Relaxed crystal structures

DyYbHf (P4/nmm), relaxed in r2SCAN:
{"group": "P4/nmm", "origin": 2, "cell": {"a": 3.358, "c": 14.894}, "sites": [["Dy", "2c", 0.25, 0.25, 0.097], ["Yb", "2c", 0.25, 0.25, 0.4046], ["Hf", "2c", 0.25, 0.25, 0.755]]}

DyYbHf (P312), relaxed in r2SCAN:
{"group": "P312", "cell": {"a": 6.291, "c": 31.311}, "sites": [["Hf", "1e", "2/3", "1/3", 0], ["Hf", "3j", 0.1681, 0.8319, 0], ["Hf", "2h", "1/3", "2/3", 0.0821], ["Hf", "6l", 0.8451, 0.6644, 0.0788], ["Dy", "6l", 0.3323, -0.0099, 0.171], ["Dy", "6l", 0.668, 0.0011, 0.2615], ["Yb", "6l", 0.3335, -0.0002, 0.3548], ["Yb", "6l", 0.6667, 0, 0.4516]]}

DyYbHf (P312), relaxed in r2SCAN:
{"group": "P312", "cell": {"a": 6.301, "c": 31.305}, "sites": [["Hf", "1e", "2/3", "1/3", 0], ["Hf", "3j", 0.1663, 0.8337, 0], ["Hf", "2h", "1/3", "2/3", 0.0778], ["Hf", "6l", 0.8367, 0.6737, 0.0798], ["Dy", "2h", "1/3", "2/3", 0.1757], ["Dy", "2g", 0, 0, 0.1708], ["Dy", "2i", "2/3", "1/3", 0.1706], ["Dy", "6l", 0.3342, 0.0037, 0.2622], ["Yb", "2h", "1/3", "2/3", 0.3547], ["Yb", "2g", 0, 0, 0.3552], ["Yb", "2i", "2/3", "1/3", 0.3553], ["Yb", "6l", 0.3332, -0.0003, 0.4518]]}

DyYb (P-6m2), relaxed in r2SCAN:
{"group": "P-6m2", "cell": {"a": 3.607, "c": 5.794}, "sites": [["Dy", "1a", 0, 0, 0], ["Yb", "1d", "1/3", "2/3", 0.5]]}

DyYb (R-3m), relaxed in r2SCAN:
{"group": "R-3m", "cell": {"a": 3.576, "c": 17.485}, "sites": [["Dy", "3a", 0, 0, 0], ["Yb", "3b", 0, 0, 0.5]]}

DyYbHf (P-3), relaxed in r2SCAN:
{"group": "P-3", "cell": {"a": 6.307, "c": 62.489}, "sites": [["Hf", "2d", "1/3", "2/3", 0.0205], ["Hf", "6g", 0.8346, 0.6666, 0.0199], ["Hf", "2d", "2/3", "1/3", 0.0612], ["Hf", "6g", 0.1638, 0.3361, 0.0619], ["Hf", "2d", "1/3", "2/3", 0.1023], ["Hf", "6g", 0.8441, 0.6633, 0.1004], ["Dy", "6g", 0.3316, -0.0025, 0.1474], ["Dy", "6g", 0.6678, 0.0009, 0.1929], ["Dy", "2c", 0, 0, 0.2388], ["Dy", "2d", "1/3", "2/3", 0.2387], ["Dy", "2d", "2/3", "1/3", 0.2388], ["Dy", "6g", 0.3334, -0.0003, 0.284], ["Yb", "6g", 0.6666, 0, 0.3309], ["Yb", "2c", 0, 0, 0.3793], ["Yb", "2d", "1/3", "2/3", 0.3793], ["Yb", "2d", "2/3", "1/3", 0.3793], ["Yb", "6g", 0.3333, 0, 0.4274], ["Yb", "6g", 0.6667, 0, 0.4758]]}

DyYbHf (Pmmn), relaxed in r2SCAN:
{"group": "Pmmn", "origin": 2, "cell": {"a": 3.388, "b": 5.118, "c": 39.652}, "sites": [["Dy", "2a", 0.25, 0.25, 0.0221], ["Dy", "2a", 0.25, 0.25, 0.6539], ["Dy", "2a", 0.25, 0.25, 0.7501], ["Dy", "2a", 0.25, 0.25, 0.9341], ["Yb", "2a", 0.25, 0.25, 0.1114], ["Yb", "2a", 0.25, 0.25, 0.2053], ["Yb", "2a", 0.25, 0.25, 0.2962], ["Yb", "2a", 0.25, 0.25, 0.8415], ["Hf", "2a", 0.25, 0.25, 0.3775], ["Hf", "2a", 0.25, 0.25, 0.5112], ["Hf", "2b", 0.25, 0.75, 0.4212], ["Hf", "2b", 0.25, 0.75, 0.5581]]}
